Relaxed structures from a DFT study of interstitial H in amorphous In-Ga-Zn oxide (In:Ga:Zn = 3:1:1)

They can include metastable forms and reference structures, such as a clean host or a free molecule. Learned potentials proposed many of the starting structures, and made any amorphous part.

A periodic cell (Ga14HIn42O98Zn14, charge -1), relaxed in r2SCAN:
169
Lattice="12.9744 0 0 0 12.9744 0 0 0 12.9744" pbc="T T T"
O 9.074 6.694 0.003
O 2.941 7.846 0.095
O 1.655 0.736 0.233
In 1.044 6.864 0.449
In 3.326 1.962 0.527
O 4.713 0.457 0.582
O 11.858 2.414 0.608
O 10.109 4.248 0.597
O 8.014 1.598 0.675
O 5.13 3.253 0.676
In 10.58 11.816 0.882
O 0.333 4.954 1.039
O 12.365 10.493 1.088
H 12.186 0 1.151
O 5.83 7.472 1.25
Zn 5.029 5.2 1.333
In 0.862 12.105 1.307
In 9.905 2.238 1.355
O 2.422 10.784 1.402
O 11.722 7.263 1.513
In 6.234 9.619 1.468
Zn 9.017 5.477 1.619
In 6.921 2.971 1.799
O 6.996 5.08 1.751
Zn 3.715 7.601 1.906
O 9.543 10.488 2.198
O 3.45 5.69 2.275
O 6.729 11.577 2.302
O 10.125 0.342 2.379
O 1.34 7.733 2.374
In 5.28 12.957 2.449
O 2.762 2.268 2.489
In 12.641 8.991 2.51
Zn 12.216 5.645 2.561
O 4.343 9.277 2.696
O 8.77 3.109 2.922
Zn 6.902 6.857 2.905
O 8.94 6.736 3.051
O 5.862 1.808 3.195
In 2.466 4.132 3.24
Ga 3.03 10.508 3.175
O 7.083 8.916 3.282
In 8.56 12.035 3.269
O 0.482 12.799 3.319
O 3.563 12.332 3.445
In 9.204 8.889 3.599
Zn 11.573 0.43 3.692
O 11.104 4.72 3.827
O 0.773 5.173 3.89
O 1.267 10.081 3.863
In 2.111 0.942 4.004
Zn 1.592 6.886 4.1
O 11.327 8.664 4.06
Zn 5.262 8.731 4.416
Ga 5.169 2.474 4.732
O 4.121 4.006 4.689
O 5.999 6.784 4.665
O 8.395 0.513 4.769
In 9.744 5.932 4.827
O 11.236 1.962 4.912
In 9.073 2.513 4.882
O 1.417 2.768 4.855
O 3.29 7.462 4.868
O 8.941 10.641 4.879
Ga 0.365 11.409 4.899
O 11.571 11.898 4.943
In 12.513 3.765 5.039
O 3.787 10.266 5.156
O 3.843 1.344 5.347
Zn 4.171 12.333 5.437
O 9.035 7.81 5.535
In 4.346 5.855 5.647
O 1.661 12.49 5.677
O 6.643 2.566 5.824
O 8.583 4.462 5.794
In 2.158 9.049 5.818
O 0.736 7.402 5.915
Zn 7.364 10.562 5.891
In 11.757 8.254 6.023
O 6.006 11.957 5.952
O 6.204 9.074 6.313
O 0.338 10.069 6.334
O 11.152 6.265 6.433
In 7.248 7.265 6.391
In 10.234 11.305 6.428
In 2.745 2.866 6.519
In 7.364 0.545 6.614
Ga 7.059 4.087 6.799
O 2.61 5.098 6.894
In 11.411 1.451 7.038
O 9.25 1.838 7.075
O 12.386 3.338 7.063
O 5.943 5.608 7.096
In 4.812 10.335 7.229
Zn 0.929 6.035 7.259
O 8.365 11.671 7.375
O 10.865 9.534 7.452
Ga 2.002 12.686 7.465
O 3.24 9.049 7.601
O 3.79 12.188 7.557
O 1.704 1.49 7.697
O 4.401 3.36 7.72
O 11.47 12.443 7.772
O 8.144 6.686 8.217
In 10.191 6.191 8.265
In 12.777 10.287 8.349
O 6.44 0.88 8.469
O 7.255 3.624 8.576
Ga 3.452 4.786 8.659
O 12.805 5.692 8.757
O 1.342 11.61 8.815
In 9.159 2.532 9.118
Ga 5.579 2.606 9.148
Ga 2.601 8.366 9.131
O 5.802 10.704 9.097
O 11.343 1.846 9.186
In 12.361 3.698 9.17
O 3.19 6.589 9.237
O 0.771 8.528 9.158
Zn 10.044 9.265 9.345
O 1.915 3.871 9.407
O 10.253 4.436 9.368
In 6.643 5.744 9.386
In 7.729 11.808 9.37
In 4.83 12.712 9.372
Zn 2.273 1.932 9.527
O 10.796 7.566 9.669
O 4.093 1.589 9.775
O 9.006 0.392 9.89
O 4.887 4.585 9.912
In 11.035 12.788 9.896
O 11.48 10.615 9.959
O 8.465 10.008 10.153
In 12.736 7.009 10.351
O 1.001 0.823 10.466
O 5.883 7.459 10.607
O 3.529 8.95 10.634
Ga 1.777 12.148 10.574
In 5.785 9.509 10.849
O 3.562 11.896 10.876
O 6.223 2.573 10.995
O 6.486 12.523 11.008
O 9.189 2.708 11.208
Ga 1.703 4.23 11.226
O 7.587 5.378 11.169
In 3.788 6.841 11.298
O 12.96 3.473 11.363
In 9.492 4.777 11.499
O 1.625 6.032 11.489
In 7.744 1.182 11.645
Ga 5.056 3.798 11.761
O 11.437 5.78 11.846
O 1.193 10.9 11.792
In 12.236 10.141 11.882
O 11.706 12.577 11.855
O 3.119 3.371 11.972
Ga 8.792 10.068 12.021
O 12.814 8.108 12.137
In 12.909 1.322 12.19
Zn 5.004 12.189 12.232
O 10.382 9.169 12.332
O 5.014 5.586 12.389
In 6.974 6.884 12.506
O 7.289 9.132 12.524
In 2.903 9.899 12.513
O 9.016 11.796 12.514
O 4.975 10.282 12.719
Ga 10.808 7.401 12.853
Ga 11.988 4.216 12.956

A periodic cell (Ga14HIn42O98Zn14, charge -1), relaxed in HSE06:
169
Lattice="12.9744 0 0 0 12.9744 0 0 0 12.9744" pbc="T T T"
O 9.031 6.703 0.031
O 2.941 7.843 0.11
O 1.615 0.76 0.283
In 1.044 6.866 0.44
In 3.308 1.957 0.537
O 4.658 0.428 0.594
O 8.02 1.624 0.637
O 11.829 2.411 0.567
O 10.088 4.245 0.582
O 5.136 3.226 0.661
In 10.576 11.786 0.919
O 0.292 4.977 1.014
O 12.36 10.477 1.083
H 12.154 12.951 1.146
O 5.857 7.48 1.237
In 9.902 2.223 1.343
Zn 5.036 5.161 1.32
In 0.844 12.109 1.319
O 2.401 10.793 1.402
O 11.655 7.267 1.517
In 6.242 9.628 1.458
Zn 8.985 5.47 1.624
In 6.924 2.951 1.798
O 6.974 5.047 1.81
Zn 3.785 7.578 1.883
O 9.558 10.479 2.248
O 3.469 5.678 2.276
O 6.737 11.588 2.298
O 10.116 0.331 2.387
O 1.25 7.706 2.372
In 5.275 12.947 2.439
O 2.769 2.272 2.499
In 12.581 8.97 2.498
Zn 12.219 5.65 2.56
O 4.341 9.281 2.68
O 8.78 3.072 2.91
Zn 6.905 6.861 2.915
O 8.933 6.726 3.072
O 5.86 1.793 3.181
Ga 3.022 10.5 3.163
In 2.495 4.128 3.253
O 7.084 8.933 3.267
In 8.557 12.023 3.291
O 0.496 12.802 3.322
O 3.58 12.314 3.454
In 9.189 8.884 3.633
Zn 11.572 0.411 3.706
O 11.129 4.748 3.868
O 0.796 5.137 3.881
O 1.284 10.07 3.874
In 2.124 0.936 4.006
Zn 1.563 6.879 4.095
O 11.316 8.658 4.081
Zn 5.279 8.776 4.414
Ga 5.177 2.462 4.721
O 4.14 4.002 4.684
O 5.966 6.83 4.663
O 8.399 0.512 4.778
In 9.741 5.934 4.844
O 11.233 1.96 4.916
In 9.077 2.504 4.869
O 1.434 2.751 4.87
O 3.254 7.435 4.872
O 8.943 10.645 4.906
Ga 0.391 11.396 4.906
In 12.531 3.739 5.027
O 11.598 11.878 4.953
O 3.817 10.236 5.167
O 3.852 1.34 5.337
Zn 4.185 12.319 5.441
O 8.99 7.794 5.536
In 4.342 5.854 5.627
O 1.681 12.486 5.674
O 6.639 2.555 5.82
O 8.576 4.445 5.765
In 2.176 9.033 5.818
O 0.729 7.398 5.929
In 11.775 8.256 6.032
Zn 7.385 10.574 5.957
O 6.017 11.963 5.976
O 0.378 10.065 6.347
In 7.213 7.267 6.387
O 6.22 9.087 6.353
In 10.251 11.318 6.432
In 2.767 2.857 6.519
O 11.108 6.307 6.466
In 7.373 0.546 6.618
Ga 7.059 4.08 6.782
O 2.629 5.09 6.894
In 11.389 1.478 7.043
O 9.245 1.858 7.074
O 12.38 3.344 7.054
O 5.938 5.594 7.054
In 4.813 10.325 7.246
Zn 0.954 6.035 7.277
O 10.9 9.557 7.436
O 8.388 11.694 7.397
Ga 2.015 12.686 7.461
O 3.239 9.05 7.613
O 3.796 12.169 7.563
O 1.744 1.487 7.695
O 4.406 3.356 7.723
O 11.444 12.484 7.766
O 8.098 6.681 8.21
In 10.133 6.212 8.269
In 12.813 10.268 8.352
O 6.451 0.88 8.464
O 7.254 3.631 8.559
Ga 3.457 4.784 8.658
O 12.853 5.683 8.792
O 1.33 11.633 8.81
In 9.16 2.547 9.101
Ga 5.587 2.606 9.132
Ga 2.607 8.358 9.14
O 5.809 10.705 9.116
O 11.338 1.868 9.183
In 12.332 3.72 9.159
O 3.195 6.589 9.246
O 0.781 8.519 9.162
O 10.243 4.456 9.347
Zn 10.083 9.293 9.333
O 1.943 3.871 9.416
In 6.627 5.738 9.385
In 7.737 11.82 9.386
In 4.842 12.716 9.357
Zn 2.298 1.938 9.525
O 10.804 7.575 9.632
O 4.12 1.585 9.767
O 9.011 0.403 9.899
O 4.889 4.6 9.905
In 11.034 12.796 9.885
O 11.523 10.621 9.95
O 8.51 10.04 10.137
In 12.716 7.018 10.349
O 1.056 0.832 10.498
O 5.863 7.47 10.613
Ga 1.786 12.14 10.57
O 3.516 8.94 10.654
O 3.575 11.9 10.847
In 5.734 9.511 10.854
O 6.221 2.606 10.978
O 6.497 12.554 11.01
O 7.609 5.436 11.143
O 9.162 2.737 11.169
Ga 1.698 4.229 11.221
O 12.95 3.489 11.35
In 3.778 6.832 11.306
In 9.475 4.777 11.495
O 1.647 6.023 11.507
In 7.727 1.23 11.615
Ga 5.031 3.791 11.756
O 11.394 5.795 11.837
O 1.206 10.885 11.78
O 11.73 12.591 11.816
In 12.246 10.135 11.88
O 3.107 3.36 11.983
Ga 8.806 10.055 12
O 12.84 8.105 12.127
In 12.91 1.322 12.178
Zn 5 12.201 12.213
O 10.393 9.143 12.299
O 5.015 5.58 12.381
In 6.967 6.916 12.479
O 7.276 9.157 12.497
In 2.893 9.888 12.538
O 9.06 11.755 12.538
O 4.96 10.288 12.72
Ga 11.964 4.218 12.938
Ga 10.766 7.387 12.863

A periodic cell (Ga14HIn42O98Zn14, charge -1), relaxed in r2SCAN:
169
Lattice="12.9744 0 0 0 12.9744 0 0 0 12.9744" pbc="T T T"
Ga 12.074 4.229 0.047
Ga 10.745 7.295 0.062
O 3.129 7.841 0.135
In 10.197 12.268 0.124
O 9.033 6.554 0.169
O 1.659 0.653 0.297
O 10.183 4.184 0.446
O 8.081 1.506 0.502
In 1.276 6.843 0.475
In 3.412 1.766 0.562
O 5.196 3.103 0.564
O 4.786 0.261 0.859
O 12.122 2.507 0.964
In 10.037 2.176 1.088
O 0.405 5.025 1.069
O 2.393 10.688 1.274
In 0.774 11.958 1.283
Zn 5.04 4.999 1.381
O 5.943 7.472 1.35
O 12.318 10.309 1.435
In 6.329 9.605 1.525
In 6.982 2.823 1.719
O 11.584 7.192 1.698
O 6.958 4.945 1.847
Zn 9.018 5.235 1.762
Zn 3.904 7.542 1.905
H 10.579 10.289 1.966
O 10.292 0.209 2.097
O 7.018 11.592 2.105
O 9.614 10.242 2.164
O 3.492 5.64 2.261
O 2.867 2.233 2.495
O 1.395 7.637 2.456
Zn 12.254 5.591 2.607
O 8.917 3.114 2.694
In 12.676 8.786 2.692
O 4.374 9.297 2.706
In 5.49 12.774 2.765
Zn 6.917 6.786 2.982
Ga 2.985 10.474 3.001
O 8.906 6.648 3.128
O 5.937 1.777 3.175
In 2.464 4.087 3.208
In 8.781 12.046 3.178
O 0.47 12.758 3.226
O 7.077 8.993 3.418
O 3.575 12.21 3.455
Zn 11.591 0.437 3.605
In 9.182 8.799 3.73
In 2.154 0.865 3.939
O 11.107 4.703 3.92
O 0.806 5.149 3.909
O 1.36 10.063 3.942
Zn 1.626 6.841 4.22
O 11.31 8.608 4.236
Zn 5.197 8.75 4.475
O 8.671 0.617 4.613
O 4.135 3.984 4.646
Ga 5.149 2.442 4.661
In 9.265 2.64 4.709
O 5.954 6.842 4.696
O 11.342 1.958 4.848
O 1.447 2.69 4.794
O 8.955 10.689 4.815
In 9.825 6 4.923
O 3.306 7.479 4.944
Ga 0.338 11.402 4.901
O 11.551 11.936 4.924
In 12.608 3.753 5.045
O 6.169 12.299 5.106
O 3.855 1.298 5.333
O 3.965 10.192 5.356
Zn 4.236 12.224 5.46
In 4.314 5.81 5.644
O 8.986 7.821 5.628
Zn 7.202 10.69 5.6
O 1.681 12.452 5.642
O 8.574 4.467 5.687
O 6.582 2.582 5.802
In 2.15 9.116 5.829
O 0.774 7.446 5.994
In 11.833 8.353 6.218
In 7.42 0.648 6.382
In 7.185 7.313 6.426
O 6.301 9.201 6.44
O 0.272 10.137 6.395
In 10.171 11.365 6.418
In 2.745 2.81 6.491
O 11.133 6.391 6.549
Ga 7.064 4.113 6.714
O 2.558 4.966 6.794
In 11.434 1.482 6.994
O 9.269 1.913 6.971
O 12.413 3.36 7.049
O 5.917 5.603 7.063
O 8.218 11.763 7.221
In 4.741 10.115 7.429
Ga 2.107 12.647 7.421
Zn 1.119 6.231 7.49
O 3.915 12.11 7.506
O 10.805 9.684 7.589
O 1.69 1.43 7.652
O 2.995 9.164 7.716
O 4.346 3.4 7.808
O 11.412 12.503 7.808
O 8.049 6.702 8.245
O 6.361 0.786 8.315
In 10.114 6.36 8.331
In 12.669 10.557 8.448
O 7.176 3.633 8.492
Ga 3.285 4.816 8.631
O 12.761 5.824 8.846
O 2.633 6.608 8.839
O 1.433 11.658 8.824
Ga 5.478 2.413 8.944
In 9.148 2.682 8.972
O 11.307 1.994 9.104
In 12.364 3.824 9.137
Ga 2.306 8.408 9.197
O 0.494 8.691 9.207
O 5.831 10.693 9.17
In 7.686 11.944 9.249
O 10.254 4.557 9.338
O 1.807 3.803 9.428
In 6.586 5.683 9.385
Zn 2.085 1.837 9.531
Zn 10.081 9.482 9.538
In 4.761 12.595 9.458
O 3.939 1.452 9.613
O 8.926 0.505 9.81
O 10.657 7.704 9.77
In 11.012 0.107 9.998
O 4.582 5.062 9.993
O 11.446 10.949 10.212
In 12.594 7.127 10.443
O 8.422 10.211 10.35
O 0.778 0.727 10.525
O 3.432 8.781 10.574
O 5.943 7.531 10.714
Ga 1.728 12.119 10.656
O 5.989 2.699 10.758
In 6.24 9.544 10.933
O 8.903 2.944 10.996
O 3.533 11.908 11.045
O 6.464 12.637 11.01
O 7.608 5.464 11.13
Ga 1.706 4.183 11.269
In 3.877 6.816 11.26
O 12.937 3.494 11.438
In 7.589 1.443 11.453
In 9.521 4.874 11.461
O 1.844 5.967 11.541
O 1.253 10.648 11.612
Ga 4.914 3.825 11.736
O 11.444 5.862 11.898
O 10.708 1.017 11.957
O 3.092 3.225 11.98
Ga 9.003 10.126 12.247
In 12.322 10.079 12.189
O 0.028 8.069 12.265
O 10.48 9.004 12.308
In 12.86 1.342 12.355
In 3.034 9.858 12.394
Zn 5.111 12.169 12.369
O 5.07 5.549 12.478
In 6.985 6.814 12.591
O 7.523 9.145 12.705
O 5.134 10.223 12.662
O 12.296 12.202 12.76

A periodic cell (Ga14HIn42O98Zn14, charge -1), relaxed in HSE06:
169
Lattice="12.9744 0 0 0 12.9744 0 0 0 12.9744" pbc="T T T"
Ga 12.051 4.23 0.018
Ga 10.72 7.3 0.048
In 10.224 12.286 0.125
O 9.006 6.578 0.166
O 3.113 7.846 0.155
O 1.629 0.689 0.339
O 10.162 4.195 0.443
In 1.259 6.85 0.448
O 8.085 1.553 0.486
In 3.381 1.784 0.571
O 5.193 3.1 0.581
O 4.747 0.275 0.819
O 12.084 2.506 0.915
O 0.367 5.046 1.025
In 10.025 2.195 1.118
O 5.956 7.472 1.333
O 2.404 10.707 1.268
In 0.784 11.964 1.289
Zn 5.062 5.005 1.377
O 12.335 10.303 1.434
In 6.328 9.605 1.522
In 6.984 2.826 1.733
Zn 9 5.273 1.745
O 11.541 7.191 1.684
O 6.965 4.927 1.884
Zn 3.925 7.529 1.898
H 10.559 10.31 1.996
O 10.27 0.208 2.099
O 6.99 11.597 2.137
O 9.604 10.249 2.201
O 3.521 5.63 2.289
O 1.309 7.599 2.447
O 2.877 2.223 2.515
Zn 12.277 5.598 2.596
O 8.915 3.082 2.716
In 12.621 8.768 2.676
O 4.373 9.295 2.701
In 5.452 12.79 2.699
Zn 6.923 6.804 2.989
Ga 2.983 10.469 2.994
O 8.91 6.65 3.144
O 5.947 1.753 3.171
In 2.513 4.072 3.236
In 8.757 12.039 3.198
O 0.487 12.754 3.229
O 7.081 8.984 3.393
O 3.594 12.199 3.462
Zn 11.591 0.411 3.612
In 9.169 8.798 3.755
O 11.147 4.735 3.945
O 0.841 5.103 3.893
In 2.16 0.856 3.955
O 1.384 10.052 3.951
Zn 1.602 6.827 4.211
O 11.296 8.602 4.245
Zn 5.208 8.775 4.471
O 8.69 0.596 4.637
O 4.173 3.969 4.647
Ga 5.167 2.414 4.665
In 9.261 2.616 4.718
O 5.93 6.873 4.693
O 11.338 1.954 4.847
O 1.466 2.67 4.815
O 8.952 10.687 4.836
In 9.824 5.99 4.928
O 3.278 7.452 4.949
Ga 0.359 11.383 4.903
O 11.572 11.906 4.917
In 12.626 3.729 5.03
O 6.193 12.293 5.192
O 3.865 1.29 5.334
O 3.978 10.169 5.379
Zn 4.266 12.208 5.464
In 4.314 5.803 5.623
O 8.948 7.791 5.622
O 1.684 12.449 5.643
O 8.588 4.444 5.676
Zn 7.232 10.702 5.696
O 6.599 2.562 5.797
In 2.16 9.091 5.833
O 0.76 7.437 5.991
In 11.84 8.352 6.216
In 7.432 0.641 6.402
In 7.153 7.31 6.421
O 0.29 10.121 6.394
In 10.191 11.376 6.41
In 2.769 2.799 6.499
O 6.308 9.202 6.49
O 11.092 6.425 6.573
Ga 7.073 4.099 6.698
O 2.58 4.942 6.784
In 11.415 1.505 6.993
O 9.266 1.921 6.979
O 12.413 3.36 7.035
O 5.92 5.575 7.013
O 8.258 11.774 7.257
In 4.731 10.1 7.448
Ga 2.112 12.64 7.417
Zn 1.125 6.213 7.48
O 3.912 12.088 7.516
O 10.825 9.701 7.568
O 1.743 1.424 7.663
O 2.985 9.164 7.726
O 4.351 3.388 7.827
O 11.404 12.532 7.786
O 7.997 6.696 8.238
O 6.365 0.786 8.322
In 10.047 6.368 8.323
In 12.677 10.543 8.438
O 7.186 3.636 8.478
Ga 3.292 4.818 8.628
O 2.627 6.602 8.8
O 1.409 11.667 8.813
O 12.786 5.811 8.869
Ga 5.485 2.408 8.956
In 9.151 2.692 8.967
O 11.304 2.006 9.097
In 12.347 3.834 9.121
Ga 2.295 8.381 9.195
O 0.486 8.687 9.203
O 5.833 10.697 9.182
O 10.242 4.57 9.316
In 7.68 11.959 9.263
O 1.831 3.804 9.432
In 6.582 5.646 9.379
In 4.765 12.593 9.441
Zn 2.122 1.844 9.539
Zn 10.083 9.513 9.528
O 3.974 1.445 9.646
O 10.626 7.718 9.726
O 8.913 0.523 9.803
In 10.985 0.104 9.961
O 4.594 5.1 9.976
O 11.456 10.963 10.189
In 12.534 7.147 10.411
O 8.424 10.24 10.361
O 0.833 0.733 10.547
O 3.393 8.747 10.59
Ga 1.728 12.102 10.64
O 6.009 2.737 10.759
O 5.937 7.569 10.76
In 6.254 9.569 10.948
O 8.902 2.953 10.98
O 3.533 11.888 11.007
O 6.468 12.661 11.01
O 7.634 5.517 11.099
Ga 1.709 4.188 11.262
In 3.893 6.817 11.285
In 7.592 1.46 11.447
O 12.938 3.51 11.421
In 9.509 4.869 11.453
O 1.901 5.954 11.566
O 1.257 10.648 11.622
Ga 4.913 3.813 11.76
O 10.735 0.981 11.906
O 11.399 5.873 11.87
O 3.095 3.225 11.984
O 0.017 8.058 12.23
In 12.331 10.078 12.201
In 12.854 1.332 12.336
O 10.485 9.015 12.294
Ga 9.016 10.15 12.251
Zn 5.081 12.174 12.334
In 3.03 9.846 12.396
O 5.094 5.54 12.47
In 6.986 6.843 12.565
O 7.527 9.193 12.714
O 5.124 10.23 12.659
O 12.31 12.196 12.78

A periodic cell (Ga14In42O98Zn14), relaxed in r2SCAN:
168
Lattice="12.9744 0 0 0 12.9744 0 0 0 12.9744" pbc="T T T"
Ga 12.003 4.218 0.017
O 9.06 6.663 0.067
O 3.059 7.775 0.1
O 1.704 0.794 0.371
O 4.715 0.425 0.549
In 3.388 1.984 0.538
In 1.217 6.788 0.504
O 11.896 2.378 0.635
O 5.182 3.22 0.632
O 10.13 4.226 0.573
In 10.563 12.033 0.611
O 8.007 1.539 0.655
O 8.97 10.783 0.998
O 0.325 4.963 1.091
In 9.909 2.202 1.25
In 0.86 12.048 1.199
O 5.867 7.449 1.3
O 12.234 10.511 1.268
Zn 5.033 5.119 1.351
O 2.362 10.66 1.402
In 6.274 9.603 1.46
Zn 9.034 5.409 1.673
O 11.578 7.271 1.664
In 6.951 2.924 1.789
O 7.002 5.031 1.787
Zn 3.873 7.551 1.876
O 10.214 0.245 2.308
O 3.443 5.663 2.252
O 1.303 7.672 2.43
O 6.646 11.556 2.377
In 5.191 12.942 2.433
O 2.878 2.28 2.523
Zn 12.233 5.665 2.63
In 12.649 8.95 2.562
O 4.377 9.268 2.701
O 8.837 3.056 2.867
Zn 6.928 6.815 2.918
O 8.954 6.631 3.146
In 8.489 12.167 3.083
O 5.9 1.75 3.17
O 7.233 8.896 3.193
Ga 3.001 10.458 3.17
O 0.41 12.805 3.154
In 2.459 4.125 3.264
O 3.481 12.301 3.402
Zn 11.576 0.44 3.724
In 9.222 8.724 3.727
In 2.049 0.924 3.922
O 11.131 4.711 3.909
O 0.794 5.183 3.945
O 1.245 10.046 3.9
Zn 1.607 6.892 4.187
O 11.314 8.749 4.157
Zn 5.128 8.66 4.444
O 8.998 10.703 4.572
O 8.446 0.528 4.694
Ga 5.166 2.437 4.676
O 4.146 3.985 4.679
O 5.99 6.798 4.651
O 1.423 2.741 4.835
O 11.279 1.944 4.929
In 9.143 2.532 4.853
In 9.786 5.906 4.941
O 3.316 7.488 4.921
Ga 0.333 11.364 4.907
O 11.567 11.904 4.96
In 12.555 3.758 5.097
O 3.755 10.272 5.134
O 3.829 1.322 5.294
Zn 4.168 12.331 5.375
In 4.346 5.829 5.633
O 9.019 7.811 5.623
Zn 7.36 10.588 5.582
O 1.594 12.516 5.616
O 6.611 2.539 5.803
O 8.545 4.448 5.765
O 6.022 11.966 5.816
In 2.154 9.089 5.887
O 0.8 7.423 6.034
In 11.832 8.301 6.139
O 6.228 9.113 6.188
In 7.207 7.276 6.408
O 0.312 10.101 6.394
In 10.201 11.285 6.391
In 7.389 0.536 6.542
In 2.788 2.831 6.492
O 11.151 6.341 6.511
Ga 7.021 4.069 6.753
O 2.64 5.022 6.84
O 9.259 1.879 6.996
In 11.404 1.413 7.086
O 12.358 3.299 7.1
O 5.928 5.604 7.078
In 4.88 10.35 7.17
O 8.311 11.584 7.246
Ga 2.026 12.676 7.4
Zn 1.175 6.195 7.522
O 10.846 9.591 7.55
O 3.813 12.175 7.478
O 3.263 9.151 7.644
O 1.736 1.472 7.668
O 4.415 3.343 7.802
O 11.383 12.418 7.838
O 8.114 6.719 8.229
O 6.333 0.819 8.338
In 10.177 6.329 8.33
In 12.68 10.479 8.413
O 7.209 3.634 8.536
Ga 3.408 4.786 8.624
O 12.823 5.752 8.832
O 1.399 11.624 8.781
In 9.142 2.654 9.028
O 2.826 6.63 9.007
Ga 5.583 2.458 9.073
Ga 2.519 8.485 9.142
O 5.856 10.659 9.076
O 11.338 1.864 9.245
In 12.347 3.752 9.163
O 0.693 8.688 9.246
O 10.259 4.517 9.342
In 7.723 11.792 9.302
In 4.806 12.645 9.333
O 1.889 3.834 9.384
In 6.628 5.725 9.363
O 8.834 0.546 9.515
Zn 2.269 1.893 9.501
Zn 10.147 9.396 9.619
O 4.079 1.514 9.792
O 10.823 7.655 9.75
O 4.692 4.915 9.986
In 10.788 12.904 10.049
O 11.556 10.86 10.189
In 12.768 7.068 10.423
O 8.637 10.27 10.432
O 1.037 0.764 10.502
O 5.87 7.441 10.548
O 3.547 8.874 10.634
Ga 1.814 12.079 10.561
In 5.761 9.475 10.845
O 3.606 11.817 10.849
O 6.208 2.65 10.878
O 6.547 12.548 10.982
O 9.182 2.787 11.13
O 7.606 5.398 11.132
Ga 1.735 4.225 11.195
In 3.824 6.745 11.163
O 0.009 3.502 11.395
In 9.51 4.818 11.493
O 1.711 6.016 11.497
In 7.865 1.2 11.555
Ga 5.061 3.818 11.727
O 1.3 10.772 11.748
O 11.457 5.799 11.885
O 9.747 12.926 11.904
O 3.142 3.364 11.957
In 12.346 10.088 12.047
In 0.097 1.429 12.21
Zn 5.061 12.197 12.18
O 12.924 8.061 12.286
O 10.464 9.068 12.263
Ga 8.82 9.915 12.303
O 5.06 5.583 12.429
In 6.949 6.819 12.518
O 7.244 9.016 12.477
In 2.971 9.811 12.54
O 12.348 12.455 12.615
O 5.019 10.29 12.725
Ga 10.821 7.336 12.943
